Relaxed structures: amorphous C47H21B18N14 at 2.766 g/cm³

A learned potential made each cell by melting and quenching, and DFT then relaxed it at 0 K.

A cell of the glass, at a fixed density (B21C55H25N16), relaxed in r2SCAN+rVV10:
117
Lattice="8.8046 0 0 0 8.8046 0 0 0 8.8046" pbc="T T T"
B 6.523 0.136 0.107
H 4.045 7.446 0.075
H 3.27 5.958 0.226
B 0.799 7.238 0.164
C 5.102 3.725 0.33
C 3.672 3.269 0.375
C 1.932 8.31 0.407
C 8.471 2.543 0.533
C 3.486 8.181 0.615
C 1.146 2.934 0.805
C 5.118 5.166 0.78
N 8.341 7.274 0.806
C 3.582 1.852 0.885
C 3.692 5.503 1.127
C 5.801 2.793 1.202
C 2.986 4.22 1.293
C 1.563 4.217 1.39
H 1.68 6.663 1.37
N 6.831 0.409 1.529
C 2.129 1.856 1.546
C 7.345 3.031 1.465
H 6.572 6.412 1.489
H 7.354 1.276 1.578
B 1.64 0.396 1.673
C 4.955 1.802 1.671
C 6.12 5.496 1.829
B 7.938 8.188 1.949
B 7.339 4.549 2.131
C 3.681 7.884 2.087
N 1.864 6.438 2.344
C 3.357 6.392 2.266
C 5.585 0.689 2.419
C 1.127 5.128 2.501
N 0.422 8.799 2.465
C 4.932 8.226 2.734
B 3.05 3.565 2.764
N 2.459 2.301 2.896
B 7.034 2.926 2.919
C 8.521 5.324 2.917
N 2.646 8.668 2.855
H 6.672 4.062 3.243
C 5.563 5.932 3.152
B 1.41 7.752 3.163
H 0.256 0.601 3.287
C 5.891 7.32 3.331
C 7.302 7.657 3.321
H 4.861 3.838 3.426
H 1.646 4.749 3.413
C 4.092 5.814 3.445
B 3.077 1.168 3.61
C 3.917 4.318 3.729
C 8.24 6.638 3.731
H 1.156 2.663 3.842
B 5.858 1.156 3.935
N 6.955 2.062 4.022
H 6.002 5.42 3.996
H 7.452 8.493 4.007
H 0.07 3.874 4.064
N 0.666 7.22 4.309
C 4.87 7.899 4.303
N 0.41 3.011 4.471
C 8.368 5.445 4.555
C 3.982 6.787 4.563
C 4.098 1.392 4.666
B 8.203 1.927 4.694
H 6.601 4.294 4.862
C 0.882 6.002 4.951
C 5.116 0.353 5.059
C 3.711 3.904 5.131
H 6.542 7.124 5.186
C 2.051 5.486 5.306
H 5.404 2.826 5.368
C 7.434 4.716 5.402
C 0.049 0.965 5.527
C 4.339 2.613 5.513
C 3.211 6.395 5.599
H 8.693 8.727 5.699
H 7.946 3.881 5.812
C 2.339 4.133 5.754
H 2.063 1.262 5.86
B 1.093 3.183 5.863
H 2.964 0.065 6
N 1.167 1.613 6.204
N 6.577 6.927 6.159
H 6.881 2.754 6.302
B 4.246 4.902 6.254
H 1.441 8.094 6.392
C 5.42 0.33 6.54
B 6.777 5.52 6.596
C 2.429 8.336 6.786
N 5.48 4.856 6.876
C 3.126 7.041 6.937
B 5.97 7.794 7.024
C 4.23 2.484 7.059
C 2.965 4.539 7.13
N 6.733 2.726 7.314
C 0.497 3.672 7.278
H 4.161 7.142 7.258
H 8.075 8.526 7.278
B 6.347 1.261 7.503
C 4.656 1.114 7.574
B 5.452 3.553 7.577
C 1.246 1.475 7.734
B 2.399 5.861 7.657
C 3.06 3.244 7.823
B 0.142 5.117 7.796
C 7.762 0.536 7.907
B 8.056 3.085 7.901
N 7.613 5.584 7.899
C 2.252 0.387 8.018
C 1.596 2.884 8.105
N 1.134 6.042 8.251
C 8.713 1.34 8.445
N 6.193 7.613 8.461
C 3.653 0.73 8.653
H 5.339 5.745 8.7
B 7.349 6.728 8.708

A cell of the glass, at a fixed density (B21C55H24N17), relaxed in r2SCAN+rVV10:
117
Lattice="8.838 0 0 0 8.838 0 0 0 8.838" pbc="T T T"
C 4.541 2.163 0.016
C 6.259 4.722 0.095
C 0.7 0.042 0.233
H 4.268 1.097 0.162
C 8.061 2.037 0.202
B 3.041 2.532 0.243
N 2.838 6.492 0.202
C 2.456 5.193 0.344
H 6.112 5.755 0.328
H 6.512 0.498 0.516
C 0.64 1.53 0.528
H 0.47 6.106 1.097
C 6.912 7.187 1.138
C 5.535 2.555 1.16
C 3.228 4.479 1.244
B 4.658 8.086 1.151
B 6.983 1.767 1.294
C 5.7 4.053 1.307
B 2.603 7.391 1.327
C 8.137 4.446 1.44
C 1.297 8.196 1.43
H 5.082 0.324 1.487
N 2.781 3.25 1.455
H 0.854 1.763 1.57
H 0.041 3.67 1.616
N 5.735 7.208 1.654
N 8.778 5.717 1.882
C 4.447 4.834 2.024
H 4.172 1.078 2.105
H 5.121 2.293 2.117
N 3.647 7.525 2.236
C 6.863 4.256 2.287
B 7.825 6.816 2.293
N 7.357 0.989 2.464
H 1.447 4.553 2.505
H 2.695 0.727 2.6
B 4.713 6.457 2.574
H 6.71 5.268 2.703
C 0.884 8.373 2.72
N 3.472 1.359 2.79
B 3.056 2.802 2.82
C 0.789 5.297 2.925
H 5.564 0.033 3.177
B 8.3 0.078 3.274
C 4.151 3.95 3.267
C 6.763 3.332 3.486
N 7.668 7.468 3.532
N 1.665 2.807 3.555
H 0.138 4.721 3.587
B 7.201 1.786 3.7
C 1.531 6.223 3.736
C 1.623 7.576 3.765
H 3.622 4.673 3.882
N 5.185 0.134 4.126
C 5.359 3.619 4.129
N 5.083 6.388 4.082
B 3.947 1.132 4.202
B 1.205 1.576 4.201
H 7.49 3.727 4.183
C 8.587 1.209 4.546
B 1.978 3.762 4.543
B 5.72 5.131 4.601
B 6.997 6.972 4.676
C 6.054 1.191 4.802
C 1.957 5.361 4.81
B 5.027 7.659 4.819
C 2.443 0.761 4.893
C 4.954 2.286 4.91
C 2.333 8.147 4.877
N 7.004 5.533 5.054
H 0.184 7.597 5.225
H 1.047 5.468 5.44
C 2.932 5.91 5.729
C 3.119 7.319 5.738
N 8.684 3.745 5.773
B 8.116 5.067 5.793
C 2.397 3.081 5.862
C 6.786 0.622 6.027
C 6.999 7.898 5.986
C 8.224 1.141 6.065
C 2.314 1.618 6.086
N 4.371 7.862 6.111
H 6.633 3.194 6.218
C 8.511 7.567 6.167
C 4.665 2.757 6.302
N 3.55 3.646 6.366
B 1.071 3.535 6.478
C 3.665 5.003 6.469
B 8.109 2.679 6.655
C 8.672 6.145 6.715
C 5.831 3.331 6.957
H 6.497 5.197 6.989
H 5.962 6.515 7.008
C 0.012 8.778 6.963
N 6.384 7.396 7.229
C 1.911 1.271 7.32
C 6.067 0.867 7.351
H 2.07 8.008 7.415
B 5.183 8.36 7.382
C 5.236 2.091 7.519
C 5.777 4.656 7.567
C 4.463 5.351 7.596
C 1.398 8.817 7.666
C 0.76 5.952 7.847
C 0.964 3.46 8.041
H 1.269 6.838 8.124
C 8.242 3.23 8.158
C 8.159 5.896 8.173
H 4.024 4.675 8.34
C 1.447 4.78 8.349
B 3.986 6.696 8.302
C 8.19 8.592 8.339
C 1.68 2.193 8.431
C 7.168 0.835 8.509
B 7.381 7.266 8.473
N 4.397 8.024 8.538
C 7.727 4.554 8.805

A cell of the glass, at a fixed density (B21C55H25N16), relaxed in r2SCAN+rVV10:
117
Lattice="8.8046 0 0 0 8.8046 0 0 0 8.8046" pbc="T T T"
H 8.702 6.056 0.144
N 3.54 1.986 0.231
C 7.925 2.094 0.161
H 2.342 6.912 0.202
B 1.857 0.033 0.283
N 1.341 3.292 0.255
C 4.329 7.85 0.303
H 4.15 2.804 0.417
C 6.486 6.621 0.364
N 1.467 7.354 0.464
C 7.222 7.888 0.61
C 8.179 4.464 0.686
C 4.49 4.284 0.782
C 5.914 4.52 1.042
B 6.592 2.185 1.07
N 5.51 1.283 1.204
H 8.119 7.722 1.191
H 6.622 8.544 1.216
H 1.108 1.546 1.425
N 1.841 0.843 1.603
B 1.511 4.039 1.562
B 3.107 1.702 1.666
N 2.15 5.402 1.717
C 6.03 5.937 1.659
C 4.462 7.672 1.711
B 3.544 5.327 1.84
B 1.395 6.684 1.84
C 8.775 4.442 1.909
C 6.283 3.434 1.971
C 3.941 3.838 2.109
C 4.628 6.304 2.135
H 0.268 6.634 2.115
N 2.713 3.089 2.264
C 4.561 1.209 2.35
B 7.607 3.606 2.607
C 4.64 8.588 2.644
C 6.943 6.159 2.841
H 3.045 7.685 2.767
B 1.473 0.191 2.962
C 5.129 3.41 2.967
C 7.983 5.123 3.027
N 2.05 7.579 2.959
H 6.846 0.854 3.061
C 7.91 1.058 3.06
C 8.757 0.03 3.195
C 8.284 2.417 3.188
H 2.566 2.962 3.266
B 5.484 5.771 3.414
C 4.94 2.032 3.557
H 2.703 5.042 3.628
H 3.708 6.274 3.844
C 5.022 8.009 3.894
C 0.467 2.74 4.026
N 5.309 4.456 3.997
B 6.345 7.19 3.967
H 4.008 2.136 4.131
B 1.777 6.723 4.08
B 8.289 7.703 4.073
N 2.085 0.918 4.168
C 8.771 5.214 4.153
N 2.918 5.788 4.302
C 0.352 6.516 4.621
C 0.589 4.066 4.675
C 1.259 1.841 4.776
B 5.826 1.574 4.871
H 1.619 4.28 4.94
C 7.109 8.001 4.929
B 3.17 0.605 5.011
C 4.313 8.368 4.978
B 5.93 4.061 5.227
H 2.203 7.839 5.386
H 3.017 3.07 5.49
B 3.496 5.257 5.549
C 6.81 0.412 5.647
H 7.72 1.029 5.726
N 5.803 2.705 5.703
H 0.43 6.435 5.696
H 0.391 0.079 5.902
N 6.635 5.017 6.004
H 6.302 5.982 5.961
C 1.154 2.231 6.065
B 0.329 3.455 6.138
C 3.324 3.907 6.089
C 4.393 7.735 6.336
C 3.11 1.073 6.488
C 3.895 6.3 6.546
C 2.079 7.78 6.49
H 3.962 1.689 6.684
C 2.361 6.419 6.843
H 7.962 6.923 6.76
C 0.77 8.41 6.803
C 3.301 8.519 7.032
C 6.396 0.07 7.136
C 1.887 1.672 7.15
C 6.067 2.435 7.095
N 5.658 7.649 7.064
H 7.127 2.443 7.204
B 7.295 4.724 7.237
N 8.471 3.897 7.259
C 3.28 3.781 7.437
C 8.549 7.548 7.432
N 5.596 1.169 7.574
C 1.496 5.77 7.595
H 5.664 3.241 7.705
C 4.503 5.841 7.768
C 0.996 0.674 7.854
H 1.633 4.791 8.002
C 7.619 8.542 8.115
B 2.434 2.685 8.19
C 4.039 4.674 8.277
C 0.542 6.646 8.33
C 5.296 6.973 8.318
C 8.427 0.98 8.362
C 3.319 8.515 8.492
C 8.764 3.386 8.655
B 4.786 1.1 8.775
B 6.972 5.137 8.784

A cell of the glass, at a fixed density (B21C55H24N17), relaxed in r2SCAN+rVV10:
117
Lattice="8.838 0 0 0 8.838 0 0 0 8.838" pbc="T T T"
H 6.099 4.927 0.155
B 5.262 6.703 0.167
H 2.36 0.927 0.349
C 2.277 4.038 0.254
C 3.736 4.131 0.28
H 5.516 8.036 0.345
N 1.694 7.675 0.369
H 4.175 1.739 0.519
H 8.428 3.377 0.511
N 6.395 5.823 0.548
N 3.934 6.626 0.764
C 0.246 2.586 0.918
N 5.795 3.116 1.229
C -0.001 5.485 1.161
H 1.524 7.394 1.327
C 8.105 7.936 1.307
H 3.502 8.494 1.284
C 6.936 1.15 1.374
C 1.421 3.469 1.405
H 0.077 8.679 1.417
C 4.269 1.572 1.605
B 4.514 3.869 1.609
B 7.382 5.61 1.615
H 6.555 3.686 1.688
H 6.014 8.081 1.723
C 8.185 1.901 1.872
C 5.745 1.854 1.978
C 8.397 6.703 2.017
C 6.937 8.596 1.975
C 3.545 0.394 2.051
C 0.57 4.477 2.11
H 2.114 5.738 2.231
B 4.071 6.305 2.199
C 3.732 2.729 2.411
N 4.862 5.099 2.43
C 2.271 2.998 2.556
B 2.137 0.65 2.711
N 7.104 4.605 2.732
B 8.23 3.73 2.927
C 1.513 5.195 2.998
C 5.969 5.244 3.215
N 1.551 8.348 3.179
B 4.302 8.475 3.181
C 1.478 1.945 3.297
B 8.662 1.887 3.266
H 3.421 4.602 3.436
C 2.388 4.164 3.513
C 8.61 6.865 3.498
C 3.759 7.051 3.53
C 6.869 8.608 3.516
C 5.655 1.894 3.562
B 2.212 7.194 3.613
C 5.515 0.365 3.88
C 4.261 2.523 3.871
B 0.268 8.34 3.865
C 1.029 6.163 3.991
H 3.211 0.592 4.095
C 7.994 0.63 4.073
N 6.038 6.149 4.17
B 7.24 7.136 4.223
B 6.829 2.359 4.621
C 3.347 1.51 4.676
B 3.724 3.873 4.746
C 1.952 2.09 4.757
B 4.612 6.39 4.756
C 2.191 3.579 4.877
H 5.673 4.014 4.942
H 0.891 8.312 5.114
N 6.553 3.612 5.209
C 5.254 0.341 5.344
H 7.687 5.27 5.4
C 0.892 5.697 5.434
C 7.513 1.153 5.482
N 4.209 5.038 5.507
C 1.164 4.238 5.605
H 4.632 7.217 5.598
H 2.618 7.014 5.701
N 7.811 7.274 5.741
C 4.013 0.803 5.765
C 8.337 5.91 5.991
B 1.117 1.892 6.12
B 0.109 8.268 6.067
C 6.318 0.608 6.179
N 0.482 3.426 6.344
C 1.879 6.494 6.307
C 8.685 0.962 6.437
H 7.024 7.426 6.366
B 6.73 3.651 6.586
H 5.316 6.409 6.72
C 3.722 4.934 6.824
C 3.362 0.591 6.965
N 1.116 7.552 7.009
C 8.167 3.881 7.138
H 1.791 8.307 7.137
C 2.246 1.398 7.195
C 2.541 5.582 7.232
C 8.199 5.391 7.427
N 6.11 0.574 7.529
N 5.731 6.847 7.532
C 5.675 3.624 7.709
C 8.37 1.355 7.849
C 4.365 4.216 7.856
B 5.267 8.266 7.903
N 3.784 8.415 7.88
H 8.215 3.386 8.074
H 7.849 8.503 8.104
B 7.125 6.384 8.157
C 1.773 5.088 8.255
H 2.253 3.188 8.359
C 0.655 7.19 8.372
N 1.842 1.409 8.458
B 6.918 1.441 8.525
C 0.476 5.678 8.515
C 0.516 1.672 8.683
C 6.177 2.854 8.713
C 8.065 7.622 8.659
B 3.078 7.553 8.834

A cell of the glass, at a fixed density (B21C55H25N16), relaxed in r2SCAN+rVV10:
117
Lattice="8.8046 0 0 0 8.8046 0 0 0 8.8046" pbc="T T T"
N 6.62 0.356 0.079
C 1.33 5.252 0.057
C 6.037 6.511 0.135
B 8.095 8.784 0.115
B 1.02 7.444 0.492
H 5.291 2.102 0.574
H 0.994 1.015 0.698
C 0.379 4.53 0.652
B 7.937 2.706 0.844
C 3.495 7.076 0.818
C 7.919 5.164 0.878
H 6.243 0.579 1.011
C 2.386 7.899 0.954
C 1.908 1.365 1.141
C 1.946 2.791 1.051
N 8.577 7.924 1.076
B 3.134 3.942 1.182
C 0.517 3.292 1.397
C 2.732 0.393 1.538
C 5.435 2.505 1.584
N 4.626 3.708 1.623
C 5.673 6.308 1.552
N 6.899 2.705 1.737
C 4.512 7.13 1.762
N 2.774 4.995 2.158
C 7.759 5.523 2.176
B 5.149 4.909 2.256
C 7.863 7.753 2.331
B 3.961 0.477 2.398
C 6.85 6.605 2.457
H 1.854 7.576 2.538
H 7.349 8.697 2.525
H 0.424 1.334 2.601
C 5.107 1.417 2.57
C 0.035 3.57 2.892
C 4.449 7.926 2.868
C 7.396 2.993 3.051
C 8.681 5.045 3.108
H 2.947 2.718 3.174
H 6.836 3.831 3.415
C 2.542 4.745 3.359
N 1.489 7.941 3.438
C 5.939 1.131 3.64
N 0.761 1.447 3.559
N 5.392 5.109 3.618
B 0.011 7.489 3.576
H 3.48 6.495 3.661
B 1.909 0.526 3.773
C 0.924 2.896 3.847
H 4.978 3.05 3.911
C 2.364 3.341 3.86
B 6.136 6.364 3.906
C 5.292 7.703 3.932
C 7.142 1.856 3.974
C 0.167 5.923 4.112
C 2.78 5.875 4.226
B 8.406 1.031 4.508
B 1.665 6.938 4.499
C 5.658 0.055 4.582
B 5.213 3.991 4.567
H 7.235 8.135 4.556
N 8.223 8.339 4.669
H 4.412 1.845 4.848
H 0.491 3.059 4.833
H 6.96 6.248 4.76
H 3.475 8.695 4.939
C 2.74 0.667 5.086
H 0.219 5.496 5.108
C 2.898 3.166 5.242
B 6.725 2.388 5.372
H 3.972 7.441 5.361
C 3.543 1.856 5.488
N 6.466 3.743 5.485
N 4.016 4.137 5.517
C 3.336 5.453 5.503
H 8.777 1.385 5.586
C 6.116 0.082 5.913
H 1.21 4.534 5.934
H 5.804 5.792 5.936
C 1.26 7.554 5.927
C 8.617 7.699 5.868
C 3.958 6.689 6.122
C 1.908 0.149 6.302
C 6.565 1.273 6.408
B 1.89 3.479 6.444
B 2.158 5.202 6.424
C 5.316 6.481 6.631
B 6.582 4.408 6.714
C 7.713 7.171 6.669
C 6.268 7.66 6.754
H 5.188 1.856 6.872
C 4.055 1.991 6.927
B 0.835 1.187 6.971
N 0.815 2.676 6.975
B 4.154 3.668 7.038
N 8.025 4.778 6.958
C 1.716 6.577 6.954
C 3.077 7.076 7.31
C 2.964 8.599 7.308
N 2.787 4.214 7.42
B 8.547 3.487 7.455
C 8.205 6.134 7.601
C 3.782 0.798 7.728
B 7.256 1.332 7.764
C 5.361 4.382 7.752
N 8.635 0.658 7.852
C 5.062 5.832 7.994
C 0.822 6.422 8.112
N 7.517 2.725 8.249
H 6.637 3.26 8.269
B 6.155 7.934 8.287
C 3.62 6.197 8.465
H 4.398 0.61 8.599
C 2.759 4.872 8.685
C 7.348 5.953 8.745
H 1.848 2.779 8.753
H 5.454 3.965 8.755

A cell of the glass, at a fixed density (B21C55H25N16), relaxed in r2SCAN+rVV10:
117
Lattice="8.8046 0 0 0 8.8046 0 0 0 8.8046" pbc="T T T"
N 4.506 0.529 0.041
B 6.809 4.797 0.143
B 1.776 7.549 0.168
C 6.904 8.672 0.168
C 0.811 2.309 0.552
C 0.586 4.938 0.587
N 8.073 5.65 0.59
C 5.253 7.039 0.734
B 1.878 0.847 0.846
C 0.107 1.105 0.834
H 4.474 7.755 0.838
B 7.173 2.639 0.971
H 6.09 4.74 1.025
C 3.36 5.566 0.982
H 6.609 1.685 1.2
C 4.312 0.906 1.347
C 3.542 3.135 1.285
C 6.59 7.7 1.271
B 0.452 3.562 1.406
C 4.571 6 1.439
H 5.656 3.48 1.604
C 1.862 8.211 1.59
C 3.043 1.713 1.709
C 2.778 4.433 1.76
C 1.314 4.717 1.885
B 7.616 6.526 1.867
N 7.808 3.452 2.038
H 7.372 4.376 2.021
H 2.862 8.057 2.021
H 7.427 0.605 2.296
B 8.666 0.646 2.333
N 5.208 0.796 2.346
C 4.828 3.251 2.261
C 5.267 5.49 2.545
B 6.401 8.665 2.564
N 6.542 5.773 2.726
C 0.839 8.116 2.717
C 0.113 6.753 2.896
H 3.115 6.542 3.048
B 5.314 2.054 3.094
C 1.134 5.551 3.143
H 0.9 2.257 3.207
C 3.149 4.451 3.231
C 2.734 1.809 3.277
N 8.764 1.854 3.344
C 4.66 4.407 3.286
C 7.802 3.034 3.407
H 6.981 5.259 3.508
C 2.596 5.81 3.651
C 2.496 3.1 3.79
H 8.429 6.845 3.875
H 4.49 8.205 3.957
C 1.621 8.36 3.962
C 2.376 0.661 4.216
C 6.476 2.323 4.216
N 8.136 4.197 4.241
C 6.624 8.558 4.166
C 0.722 4.715 4.381
H 7.321 7.783 4.463
C 8.621 1.39 4.685
H 6.607 6.153 4.676
C 5.26 8.244 4.737
C 7.172 1.079 4.848
B 5.161 4.46 4.824
H 0.347 0.495 4.851
C 1.531 3.414 4.927
B 2.578 6.232 5.174
B 1.238 7.463 5.203
H 4.667 1.445 5.324
N 6.218 3.271 5.36
C 5.862 5.79 5.365
C 1.183 5.692 5.54
C 0.299 2.518 5.588
B 7.886 3.662 5.601
C 2.569 0.812 5.715
N 3.993 3.912 5.695
C 5.129 7.071 5.675
C 4.851 0.462 5.764
H 2.934 1.816 5.924
B 2.577 3.857 6.089
C 3.65 7.1 6.148
B 4.948 3.137 6.325
C 3.619 8.711 6.346
C 7.109 0.947 6.351
N 0.78 8.04 6.368
B 6.826 5.651 6.635
N 8.075 4.742 6.662
B 1.412 0.518 6.761
C 5.891 0.491 6.811
C 0.542 1.814 6.898
C 0.544 5.586 6.873
N 7.335 7.017 6.979
B 8.721 7.067 6.956
B 5.97 7.531 7.028
H 3.853 5.318 7.151
C 8.102 1.166 7.288
H 7.984 4.22 7.528
C 3.751 6.336 7.511
N 4.645 2.813 7.705
C 2.205 3.744 7.674
H 6.847 2.907 7.751
H 5.269 4.618 7.75
B 3.447 0.256 7.851
C 1.023 2.751 7.941
N 5.951 5.357 7.871
H 0.216 3.438 7.962
C 1.491 5.125 8.119
C 5.179 6.624 8.084
C 5.759 0.239 8.204
N 2.115 0.261 8.223
H 5.347 2.396 8.282
B 3.521 3.265 8.469
C 8.051 0.557 8.583
N 7.118 3.36 8.604
C 2.618 6.181 8.565
H 0.617 7.435 8.643
H 8.131 6.4 8.701
